Relaxed structures from a DFT study of imidazole adsorbed on α-cristobalite SiO2(101) with 2.4 OSiMe3 and 2.4 OH per nm²

They can include metastable forms and reference structures, such as a clean host or a free molecule. Learned potentials proposed many of the starting structures, and made any amorphous part.

A slab (C15H52N2O64Si36), relaxed in r2SCAN+rVV10 with the first 40 atoms held:
169
Lattice="12.8567 0 0 -2.0524 12.6918 0 0 0 33" pbc="T T F"
H 7.08 2.814 5
H 3.353 5.987 5
H -0.375 9.16 5
H 8.755 12.333 5
H 1.73 0.184 5.474
H 10.859 3.357 5.474
H 7.132 6.53 5.474
H 3.405 9.703 5.474
O 5.86 1.102 6.332
O 2.133 4.275 6.332
O 11.262 7.448 6.332
O 7.535 10.621 6.332
Si 6.589 2.542 6.355
Si 2.862 5.715 6.355
Si -0.866 8.888 6.355
Si 8.264 12.061 6.355
Si 2.254 0.294 6.843
O 9.267 0.518 6.773
Si 11.383 3.467 6.843
O 5.539 3.691 6.773
Si 7.656 6.64 6.843
O 1.812 6.864 6.773
Si 3.929 9.813 6.843
O 10.941 10.037 6.773
O 0 2.816 6.898
O 9.129 5.989 6.898
O 5.402 9.162 6.898
O 1.675 12.335 6.898
Si 5.232 0.017 7.345
O 2.383 1.84 7.29
Si 1.505 3.19 7.345
O 11.512 5.013 7.29
Si 10.634 6.363 7.345
O 7.785 8.186 7.29
Si 6.907 9.536 7.345
O 4.058 11.358 7.29
O 7.806 2.577 7.414
O 4.078 5.75 7.414
O 0.351 8.923 7.414
O 9.48 12.096 7.414
Si 9.101 1.723 7.83
Si 5.377 4.892 7.846
Si 1.648 8.067 7.839
O 10.411 2.669 7.867
O 6.682 5.846 7.865
O 2.957 9.012 7.866
Si 10.782 11.233 7.857
O -0.777 12.196 7.866
O 5.263 0.631 8.837
O 1.537 3.808 8.844
O 10.674 7.006 8.827
O 6.927 10.162 8.842
O 8.853 1.13 9.303
O 5.188 4.301 9.335
O 1.417 7.466 9.315
O 10.636 10.62 9.349
O 9.588 5.094 10.219
O 5.824 8.259 10.242
Si 4.813 0.213 10.334
O 0.464 1.924 10.302
Si 1.119 3.401 10.35
Si 10.235 6.574 10.317
Si 6.474 9.736 10.333
O 2.101 11.431 10.266
O 11.073 0.588 10.608
Si 9.58 1.179 10.736
O 3.613 6.9 10.668
O 7.367 3.78 10.761
Si 5.859 4.351 10.804
Si 2.127 7.526 10.762
O 3.73 1.281 10.87
O 0.009 4.423 10.932
O 9.128 7.599 10.891
O -0.104 10.115 10.937
Si -1.613 10.676 10.852
O 5.378 10.761 10.936
O 6.104 0.283 11.303
Si 12.516 0.904 11.259
O 9.69 2.689 11.312
O 2.388 3.462 11.341
Si 8.873 4.082 11.262
O 11.509 6.62 11.303
Si 5.077 7.241 11.256
O 2.24 9.033 11.323
O 7.736 9.773 11.337
O 5.927 5.871 11.37
Si 1.431 10.445 11.373
O -1.587 12.208 11.382
O 8.721 0.267 11.738
O 4.979 3.442 11.796
Si -0.099 5.751 11.849
O 1.253 6.63 11.775
O 10.307 9.787 11.826
Si 5.297 12.104 11.839
Si 3.628 2.552 11.858
Si 8.969 8.879 11.872
O 12.378 1.471 12.782
O 8.941 4.683 12.768
O 5.013 7.86 12.757
O 1.627 11.155 12.786
H 12.069 2.374 12.904
H 8.458 5.497 12.944
H 4.574 8.71 12.865
O 3.391 2.076 13.371
O -0.318 5.343 13.39
O 8.678 8.364 13.363
O 5.135 11.748 13.4
H -0.187 8.423 13.534
H -1.085 12.268 13.529
H 7.667 2.195 13.564
H 1.138 11.055 13.649
H 10.977 8.026 13.821
H 5.982 1.816 13.922
H 3.691 5.091 14.076
H 6.681 6.096 14.122
H 9.877 0.411 14.246
H 6.346 9.923 14.246
C 6.998 1.769 14.316
C -0.886 8.004 14.264
H 0.864 3.588 14.418
C -0.958 11.89 14.528
H 5.134 4.224 14.597
Si 7.489 0.019 14.726
C 4.083 4.407 14.834
Si -0.343 6.301 14.757
H 2.059 6.869 14.761
Si 7.947 8.105 14.827
Si 3.174 2.781 14.857
C 7.362 6.341 14.943
H 8.157 5.596 14.991
N 0.106 11.263 14.985
C 9.327 0.021 15.107
H 0.887 1.948 15.073
C 1.344 2.937 15.149
H -0.886 8.678 15.123
C 6.483 9.227 15.072
H 7.054 2.415 15.197
H 5.564 8.645 15.163
H 7.654 11.717 15.343
H 10.069 12.472 15.381
H 10.36 5.346 15.498
C 1.355 6.475 15.498
N -1.892 12.023 15.496
H 4.042 4.921 15.797
H 3.384 11.928 15.806
C 11.361 5.425 15.928
H 1.761 5.545 15.891
H 6.776 6.243 15.863
H 9.523 0.678 15.961
H 6.606 9.807 15.988
H 3.462 0.663 16.092
H 1.137 3.327 16.148
H 11.723 4.409 16.105
H 9.599 9.471 16.062
C 4.43 11.992 16.113
H 4.944 1.623 16.168
C 3.857 1.677 16.185
H 10.011 7.764 16.191
C 9.181 8.467 16.174
H 1.306 7.196 16.32
C -0.152 10.985 16.305
H 4.766 10.985 16.361
C -1.393 11.452 16.642
H 11.284 5.927 16.894
H 0.562 10.471 16.927
H 4.479 12.603 17.017
H 8.677 8.419 17.144
H 3.556 2.062 17.164
H 10.907 11.428 17.563

A slab (C15H52N2O64Si36), relaxed in r2SCAN+rVV10 with the first 40 atoms held:
169
Lattice="12.8567 0 0 -2.0524 12.6918 0 0 0 33" pbc="T T F"
H 7.08 2.814 5
H 3.353 5.987 5
H -0.375 9.16 5
H 8.755 12.333 5
H 1.73 0.184 5.474
H 10.859 3.357 5.474
H 7.132 6.53 5.474
H 3.405 9.703 5.474
O 5.86 1.102 6.332
O 2.133 4.275 6.332
O 11.262 7.448 6.332
O 7.535 10.621 6.332
Si 6.589 2.542 6.355
Si 2.862 5.715 6.355
Si -0.866 8.888 6.355
Si 8.264 12.061 6.355
Si 2.254 0.294 6.843
O 9.267 0.518 6.773
Si 11.383 3.467 6.843
O 5.539 3.691 6.773
Si 7.656 6.64 6.843
O 1.812 6.864 6.773
Si 3.929 9.813 6.843
O 10.941 10.037 6.773
O 0 2.816 6.898
O 9.129 5.989 6.898
O 5.402 9.162 6.898
O 1.675 12.335 6.898
Si 5.232 0.017 7.345
O 2.383 1.84 7.29
Si 1.505 3.19 7.345
O 11.512 5.013 7.29
Si 10.634 6.363 7.345
O 7.785 8.186 7.29
Si 6.907 9.536 7.345
O 4.058 11.358 7.29
O 7.806 2.577 7.414
O 4.078 5.75 7.414
O 0.351 8.923 7.414
O 9.48 12.096 7.414
Si 9.102 1.723 7.832
Si 5.377 4.892 7.845
Si 1.648 8.067 7.838
O 10.411 2.67 7.867
O 6.682 5.846 7.866
O 2.957 9.013 7.866
Si 10.782 11.233 7.857
O -0.777 12.197 7.865
O 5.262 0.63 8.838
O 1.526 3.806 8.848
O 10.674 7.009 8.825
O 6.932 10.16 8.842
O 8.862 1.13 9.307
O 5.182 4.299 9.332
O 1.421 7.464 9.312
O 10.642 10.623 9.351
O 9.605 5.082 10.214
O 5.843 8.246 10.243
Si 4.822 0.202 10.336
O 0.48 1.911 10.311
Si 10.244 6.565 10.315
Si 6.486 9.726 10.333
O 2.115 11.418 10.262
Si 1.128 3.391 10.357
O 11.081 0.593 10.623
Si 9.584 1.175 10.743
O 7.376 3.773 10.729
O 3.627 6.895 10.653
Si 5.868 4.34 10.793
Si 2.139 7.515 10.754
O 3.735 1.259 10.887
O 9.135 7.582 10.898
O -0.094 10.114 10.937
Si -1.605 10.671 10.854
O 5.385 10.745 10.934
O 0.016 4.396 10.97
O 6.116 0.27 11.301
Si 12.526 0.899 11.272
O 9.685 2.683 11.327
O 2.409 3.454 11.333
Si 8.874 4.078 11.254
O 11.527 6.613 11.287
Si 5.089 7.229 11.253
O 2.246 9.02 11.325
O 7.748 9.765 11.334
O 5.935 5.857 11.369
Si 1.443 10.435 11.37
O -1.583 12.2 11.395
O 8.728 0.253 11.739
O 5 3.421 11.785
O 1.273 6.609 11.762
O 10.319 9.773 11.821
Si 5.305 12.087 11.84
Si 3.643 2.542 11.86
Si -0.089 5.748 11.855
Si 8.979 8.869 11.871
O 12.4 1.476 12.794
O 8.914 4.691 12.756
O 5.016 7.842 12.755
O 1.649 11.152 12.779
H 12.101 2.384 12.902
H 8.448 5.517 12.914
H 4.588 8.697 12.867
O 3.409 2.089 13.382
O -0.314 5.395 13.41
O 8.685 8.353 13.36
H -0.163 8.487 13.411
O 5.141 11.72 13.398
H -0.837 12.396 13.497
H 7.717 2.154 13.586
H 1.203 11.038 13.658
H 11.025 8.092 13.816
H 6.021 1.806 13.925
H 3.849 5.112 14.03
C -0.813 8.097 14.2
H 9.88 0.308 14.262
C 7.032 1.738 14.329
H 6.804 6.056 14.329
H 6.341 9.888 14.308
H 0.957 3.711 14.412
H 2.173 6.945 14.508
C -0.795 12.023 14.504
H 5.258 4.193 14.555
Si -0.23 6.418 14.73
Si 5.437 12.67 14.735
C 4.217 4.423 14.794
Si 3.243 2.834 14.856
Si 8.025 8.134 14.862
H 8.38 5.639 15.038
H -0.77 8.807 15.028
N 0.197 11.332 15.027
H 0.93 2.101 15.136
C 7.552 6.346 15.074
H 5.605 8.521 15.133
C 6.49 9.159 15.103
C 7.269 12.647 15.134
H 12.27 0.024 15.234
H 7.092 2.38 15.212
C 1.425 3.073 15.162
C 1.523 6.619 15.324
H 7.636 11.656 15.405
N -1.774 12.228 15.412
H 10.527 5.555 15.718
H 4.202 4.951 15.75
H 1.947 5.713 15.754
H 3.35 11.936 15.791
H 9.653 9.655 15.932
H 9.524 0.638 15.966
C 11.568 5.621 16.037
H 3.458 0.74 16.149
H 1.249 3.513 16.147
H 7.07 6.235 16.05
H 1.546 7.399 16.091
C 9.281 8.648 16.137
H 6.549 9.699 16.05
C 4.398 11.95 16.099
H 4.983 1.631 16.163
C 3.9 1.737 16.201
H 11.919 4.604 16.229
H 10.143 7.984 16.179
H 4.696 10.923 16.312
C -0.159 11.087 16.332
C -1.383 11.64 16.59
H 11.602 6.171 16.98
H 0.482 10.537 17.001
H 4.471 12.528 17.023
H 8.814 8.658 17.125
H 3.641 2.167 17.173
H 10.86 11.662 17.474

A slab (C15H52N2O64Si36), relaxed in r2SCAN+rVV10 with the first 40 atoms held:
169
Lattice="12.8567 0 0 -2.0524 12.6918 0 0 0 33" pbc="T T F"
H 7.08 2.814 5
H 3.353 5.987 5
H -0.375 9.16 5
H 8.755 12.333 5
H 1.73 0.184 5.474
H 10.859 3.357 5.474
H 7.132 6.53 5.474
H 3.405 9.703 5.474
O 5.86 1.102 6.332
O 2.133 4.275 6.332
O 11.262 7.448 6.332
O 7.535 10.621 6.332
Si 6.589 2.542 6.355
Si 2.862 5.715 6.355
Si -0.866 8.888 6.355
Si 8.264 12.061 6.355
Si 2.254 0.294 6.843
O 9.267 0.518 6.773
Si 11.383 3.467 6.843
O 5.539 3.691 6.773
Si 7.656 6.64 6.843
O 1.812 6.864 6.773
Si 3.929 9.813 6.843
O 10.941 10.037 6.773
O 0 2.816 6.898
O 9.129 5.989 6.898
O 5.402 9.162 6.898
O 1.675 12.335 6.898
Si 5.232 0.017 7.345
O 2.383 1.84 7.29
Si 1.505 3.19 7.345
O 11.512 5.013 7.29
Si 10.634 6.363 7.345
O 7.785 8.186 7.29
Si 6.907 9.536 7.345
O 4.058 11.358 7.29
O 7.806 2.577 7.414
O 4.078 5.75 7.414
O 0.351 8.923 7.414
O 9.48 12.096 7.414
Si 9.102 1.723 7.832
Si 5.377 4.892 7.845
Si 1.648 8.067 7.838
O 10.411 2.669 7.867
O 6.682 5.846 7.866
O 2.957 9.013 7.866
Si 10.782 11.233 7.857
O -0.777 12.197 7.865
O 5.263 0.63 8.839
O 1.53 3.804 8.848
O 10.674 7.008 8.826
O 6.933 10.159 8.842
O 8.862 1.128 9.306
O 5.184 4.299 9.333
O 1.418 7.465 9.312
O 10.639 10.62 9.349
O 9.595 5.088 10.213
O 5.832 8.253 10.245
Si 4.815 0.207 10.335
O 0.467 1.919 10.313
Si 10.238 6.57 10.315
Si 6.48 9.731 10.333
O 2.103 11.426 10.264
Si 1.122 3.396 10.357
O 11.075 0.586 10.631
Si 9.581 1.177 10.744
O 7.371 3.775 10.744
O 3.62 6.895 10.656
Si 5.863 4.345 10.798
Si 2.134 7.52 10.755
O 3.731 1.271 10.878
O 9.13 7.591 10.894
O -0.099 10.11 10.936
Si -1.608 10.672 10.852
O 5.382 10.757 10.926
O 0.012 4.41 10.955
O 6.105 0.274 11.307
Si 12.522 0.899 11.273
O 9.689 2.688 11.318
O 2.396 3.457 11.341
Si 8.873 4.08 11.256
O 11.516 6.616 11.295
Si 5.082 7.233 11.254
O 2.246 9.026 11.321
O 7.74 9.769 11.338
O 5.932 5.864 11.368
Si 1.437 10.438 11.37
O -1.581 12.203 11.386
O 8.718 0.265 11.743
O 4.99 3.432 11.79
O 1.262 6.622 11.766
O 10.312 9.781 11.823
Si 5.299 12.093 11.839
Si 3.636 2.547 11.861
Si -0.095 5.752 11.853
Si 8.973 8.875 11.872
O 12.399 1.467 12.799
O 8.929 4.686 12.759
O 5.006 7.843 12.758
O 1.637 11.153 12.781
H 12.115 2.379 12.915
H 8.452 5.503 12.932
H 4.575 8.697 12.87
O 3.406 2.083 13.379
O -0.312 5.382 13.405
O 8.685 8.36 13.363
H -0.179 8.471 13.412
O 5.138 11.715 13.394
H -0.879 12.354 13.492
H 7.72 2.149 13.62
H 1.186 11.033 13.657
H 11.013 8.068 13.82
H 6.021 1.794 13.941
H 3.855 5.092 14.079
C -0.825 8.078 14.203
H 9.874 0.34 14.29
H 6.802 6.037 14.273
H 6.317 9.862 14.305
C 7.03 1.723 14.353
H 0.951 3.689 14.416
H 2.166 6.928 14.518
C -0.829 11.987 14.502
H 5.255 4.159 14.605
Si -0.237 6.4 14.731
Si 5.434 12.65 14.741
C 4.213 4.39 14.837
Si 3.233 2.804 14.864
Si 8.01 8.114 14.855
H 8.362 5.618 15.023
C 7.531 6.324 15.037
H -0.784 8.788 15.03
N 0.171 11.307 15.024
H 0.915 2.075 15.132
H 5.594 8.499 15.149
C 6.477 9.139 15.105
C 7.266 12.622 15.139
H 7.08 2.353 15.245
C 1.414 3.046 15.165
H 10.182 12.668 15.234
C 1.514 6.599 15.331
H 7.643 11.62 15.35
N -1.808 12.185 15.412
H 10.52 5.513 15.688
H 4.19 4.902 15.801
H 1.937 5.692 15.759
H 3.348 11.891 15.773
H 9.516 0.564 16.01
C 11.554 5.596 16.028
H 7.024 6.208 16
H 9.621 9.616 15.977
H 6.546 9.686 16.047
H 3.445 0.683 16.112
H 1.535 7.377 16.101
C 9.258 8.6 16.148
C 4.391 11.918 16.094
H 4.962 1.585 16.171
C 3.878 1.681 16.195
H 1.235 3.481 16.151
H 11.916 4.587 16.235
H 10.124 7.942 16.174
H 4.697 10.894 16.312
C -0.177 11.064 16.33
C -1.406 11.606 16.592
H 11.561 6.155 16.967
H 0.471 10.522 17
H 4.445 12.495 17.019
H 8.785 8.574 17.135
H 3.6 2.086 17.172
H 10.839 11.626 17.477

A slab (C15H52N2O64Si36), relaxed in r2SCAN+rVV10 with the first 40 atoms held:
169
Lattice="12.8567 0 0 -2.0524 12.6918 0 0 0 33" pbc="T T F"
H 7.08 2.814 5
H 3.353 5.987 5
H -0.375 9.16 5
H 8.755 12.333 5
H 1.73 0.184 5.474
H 10.859 3.357 5.474
H 7.132 6.53 5.474
H 3.405 9.703 5.474
O 5.86 1.102 6.332
O 2.133 4.275 6.332
O 11.262 7.448 6.332
O 7.535 10.621 6.332
Si 6.589 2.542 6.355
Si 2.862 5.715 6.355
Si -0.866 8.888 6.355
Si 8.264 12.061 6.355
Si 2.254 0.294 6.843
O 9.267 0.518 6.773
Si 11.383 3.467 6.843
O 5.539 3.691 6.773
Si 7.656 6.64 6.843
O 1.812 6.864 6.773
Si 3.929 9.813 6.843
O 10.941 10.037 6.773
O 0 2.816 6.898
O 9.129 5.989 6.898
O 5.402 9.162 6.898
O 1.675 12.335 6.898
Si 5.232 0.017 7.345
O 2.383 1.84 7.29
Si 1.505 3.19 7.345
O 11.512 5.013 7.29
Si 10.634 6.363 7.345
O 7.785 8.186 7.29
Si 6.907 9.536 7.345
O 4.058 11.358 7.29
O 7.806 2.577 7.414
O 4.078 5.75 7.414
O 0.351 8.923 7.414
O 9.48 12.096 7.414
Si 9.102 1.722 7.834
Si 5.377 4.891 7.847
Si 1.649 8.069 7.839
O 10.411 2.669 7.867
O 6.681 5.844 7.865
O 2.957 9.016 7.865
Si 10.778 11.235 7.854
O -0.775 12.192 7.866
O 5.282 0.643 8.833
O 10.674 6.998 8.829
O 6.943 10.149 8.845
O 1.516 3.793 8.855
O 8.869 1.121 9.308
O 5.181 4.293 9.332
O 1.429 7.484 9.322
O 10.596 10.648 9.35
O 9.624 5.059 10.229
O 2.137 11.399 10.218
Si 4.849 0.181 10.316
O 0.494 1.881 10.324
Si 10.259 6.545 10.322
O 5.9 8.212 10.26
Si 6.523 9.7 10.34
Si 1.131 3.368 10.367
O 11.087 0.573 10.628
Si 9.587 1.155 10.747
O 7.381 3.768 10.721
O 3.644 6.943 10.655
Si 5.867 4.318 10.796
Si 2.144 7.521 10.767
O -0.1 10.12 10.804
Si -1.617 10.665 10.836
O 3.737 1.196 10.897
O 9.148 7.556 10.911
O 5.407 10.708 10.935
O 0.028 4.364 11.007
O 6.122 0.222 11.304
Si 12.531 0.874 11.283
O 9.682 2.66 11.333
O 2.43 3.42 11.322
Si 8.876 4.061 11.263
O 11.552 6.594 11.28
Si 5.111 7.223 11.272
O 7.79 9.756 11.334
Si 1.411 10.429 11.298
O 5.909 5.824 11.393
O 2.207 9.024 11.369
O -1.581 12.174 11.438
O 8.731 0.226 11.738
O 5.014 3.364 11.773
O 1.299 6.577 11.752
O 10.358 9.736 11.812
Si 5.321 12.044 11.846
Si 3.651 2.5 11.853
Si -0.073 5.733 11.874
Si 9.008 8.845 11.885
O 12.383 1.468 12.798
O 8.909 4.654 12.77
O 5.048 7.83 12.774
O 1.477 11.075 12.783
H 12.061 2.37 12.903
H 4.663 8.701 12.908
H 1.279 12.009 12.912
H 8.463 5.487 12.951
O 3.404 1.992 13.358
O -0.295 5.412 13.431
O 8.73 8.342 13.374
H 0.039 8.5 13.401
O 5.133 11.66 13.392
H 7.594 2.087 13.63
H 11.21 8.22 13.847
H 5.904 1.688 13.943
H 3.938 4.974 14.125
H -0.646 11.144 14.098
C -0.62 8.155 14.204
H 9.801 0.356 14.337
H 1 3.705 14.347
H 12.464 0.212 14.385
C 6.911 1.643 14.36
H 2.308 6.824 14.446
H 6.417 9.877 14.371
H 6.94 6.04 14.476
H 5.311 3.993 14.64
Si -0.12 6.453 14.74
Si 5.372 12.59 14.763
Si 3.222 2.705 14.863
C 4.273 4.245 14.868
Si 8.132 8.157 14.912
H -0.502 8.854 15.036
C -1.022 11.487 15.049
H 0.872 2.1 15.084
C 1.416 3.045 15.109
H 8.569 5.673 15.086
H 5.69 8.466 15.131
C 6.559 9.124 15.145
C 7.725 6.358 15.171
N 10.829 12.393 15.153
C 7.188 12.649 15.188
H 6.94 2.277 15.251
C 1.655 6.567 15.284
H 7.62 11.686 15.461
H 2.034 5.657 15.745
H 4.255 4.741 15.842
H 10.624 5.71 15.794
H 3.299 11.726 15.779
H 9.653 9.818 15.931
H 9.389 0.641 16.029
H 1.735 7.375 16.017
H 3.255 0.538 16.056
H 1.241 3.499 16.087
C 11.674 5.738 16.087
H 10.323 8.204 16.119
C 9.395 8.773 16.125
H 6.584 9.634 16.11
C 4.342 11.804 16.091
H 4.834 1.33 16.164
C 3.76 1.502 16.165
H 7.311 6.237 16.177
N -0.604 11.084 16.231
H 11.983 4.714 16.31
H 4.696 10.795 16.304
C 10.599 12.593 16.491
H 11.901 0.587 16.844
H 11.753 6.322 17.007
H 4.371 12.374 17.022
H 3.487 1.896 17.148
H 8.979 8.724 17.136
C -1.37 11.773 17.137
H -1.245 11.636 18.2

A slab (C15H52N2O64Si36), relaxed in r2SCAN+rVV10 with the first 40 atoms held:
169
Lattice="12.8567 0 0 -2.0524 12.6918 0 0 0 33" pbc="T T F"
H 7.08 2.814 5
H 3.353 5.987 5
H -0.375 9.16 5
H 8.755 12.333 5
H 1.73 0.184 5.474
H 10.859 3.357 5.474
H 7.132 6.53 5.474
H 3.405 9.703 5.474
O 5.86 1.102 6.332
O 2.133 4.275 6.332
O 11.262 7.448 6.332
O 7.535 10.621 6.332
Si 6.589 2.542 6.355
Si 2.862 5.715 6.355
Si -0.866 8.888 6.355
Si 8.264 12.061 6.355
Si 2.254 0.294 6.843
O 9.267 0.518 6.773
Si 11.383 3.467 6.843
O 5.539 3.691 6.773
Si 7.656 6.64 6.843
O 1.812 6.864 6.773
Si 3.929 9.813 6.843
O 10.941 10.037 6.773
O 0 2.816 6.898
O 9.129 5.989 6.898
O 5.402 9.162 6.898
O 1.675 12.335 6.898
Si 5.232 0.017 7.345
O 2.383 1.84 7.29
Si 1.505 3.19 7.345
O 11.512 5.013 7.29
Si 10.634 6.363 7.345
O 7.785 8.186 7.29
Si 6.907 9.536 7.345
O 4.058 11.358 7.29
O 7.806 2.577 7.414
O 4.078 5.75 7.414
O 0.351 8.923 7.414
O 9.48 12.096 7.414
Si 9.103 1.721 7.838
Si 1.65 8.071 7.836
O 10.41 2.67 7.867
Si 5.376 4.89 7.85
O 6.681 5.844 7.866
O 2.958 9.017 7.865
Si 10.778 11.236 7.851
O -0.774 12.191 7.865
O 5.288 0.639 8.834
O 1.506 3.805 8.849
O 10.683 6.99 8.833
O 6.947 10.143 8.848
O 8.876 1.126 9.317
O 5.176 4.295 9.338
O 1.43 7.493 9.32
O 10.586 10.641 9.341
O 9.572 5.072 10.218
O 2.118 11.418 10.23
Si 4.834 0.199 10.316
O 0.452 1.901 10.301
Si 10.233 6.545 10.316
O 5.873 8.236 10.281
Si 6.513 9.717 10.345
Si 1.094 3.382 10.355
O 11.073 0.571 10.673
O 3.627 6.944 10.678
Si 9.581 1.171 10.767
O 7.348 3.754 10.759
Si 5.839 4.324 10.813
Si 2.133 7.54 10.768
O -0.106 10.108 10.783
Si -1.615 10.679 10.82
O 3.721 1.232 10.859
O 9.124 7.577 10.872
O 5.409 10.748 10.917
O -0.001 4.393 10.986
O 6.096 0.242 11.32
Si 12.533 0.886 11.297
O 9.675 2.684 11.338
O 2.386 3.439 11.32
Si 8.849 4.071 11.27
O 11.497 6.59 11.314
Si 5.095 7.234 11.289
Si 1.392 10.436 11.299
O 5.899 5.837 11.393
O 2.212 9.043 11.37
O 7.774 9.766 11.352
O -1.556 12.191 11.396
O 1.257 6.617 11.743
O 8.702 0.268 11.766
Si 3.604 2.513 11.841
O 4.961 3.393 11.795
O 10.355 9.754 11.801
Si 5.304 12.069 11.849
Si -0.097 5.749 11.872
Si 9.013 8.856 11.856
O 12.438 1.477 12.804
O 8.89 4.692 12.768
O 5.029 7.832 12.795
O 1.427 11.081 12.788
H 12.066 2.354 12.927
H 8.456 5.538 12.916
H 4.665 8.712 12.93
H 1.072 11.968 12.911
O 3.32 1.964 13.325
O 8.765 8.308 13.349
O -0.271 5.434 13.44
O 5.111 11.643 13.385
H -0.08 8.58 13.459
H 7.402 2.048 13.725
H 5.701 1.614 13.907
H 11.177 8.084 14.024
H 3.918 4.869 14.248
H 2.44 6.901 14.158
H 0.896 3.651 14.316
H 7.056 6.329 14.311
C -0.626 8.132 14.294
C 6.675 1.575 14.393
H 6.353 9.98 14.429
H 9.248 11.15 14.516
H 9.635 0.32 14.665
H 5.215 3.8 14.746
Si 0.049 6.461 14.729
Si 5.162 12.535 14.796
Si 3.086 2.603 14.851
Si 8.5 8.843 14.893
C 4.191 4.095 14.967
H 9.423 5.683 15.034
H 6.091 8.322 14.969
H 10.595 10.143 15.041
H 0.703 2.062 15.058
C 1.287 2.984 15.084
H 7.171 4.756 15.118
C 1.869 6.647 15.053
C 6.7 9.212 15.119
H -0.521 8.803 15.15
C 9.539 10.351 15.203
H 6.635 2.179 15.303
C 7.288 5.83 15.257
H 2.3 5.753 15.498
C 6.897 12.689 15.453
H 3.048 11.522 15.564
C 8.702 6.107 15.741
H 2 7.465 15.77
H 3.047 0.363 15.893
N 8.987 7.556 15.941
H 7.287 11.775 15.893
H 4.181 4.546 15.962
H 11.595 4.777 15.957
H 6.567 6.165 16.005
C 4.055 11.616 15.972
C 3.544 1.313 16.106
H 1.127 3.458 16.055
H 6.535 9.566 16.141
H 4.446 10.607 16.122
H 8.959 0.771 16.227
H 4.615 1.13 16.159
C -0.77 5.714 16.228
H 9.416 10.742 16.216
H 11.346 6.392 16.655
H 3.986 12.097 16.95
H -0.038 5.491 17.006
H 3.212 1.639 17.095
H 9.673 4.862 17.098
N 8.885 5.497 17.081
C 9.082 7.743 17.331
H 9.15 8.735 17.752
C 9.061 6.579 17.986
H 9.137 6.407 19.047
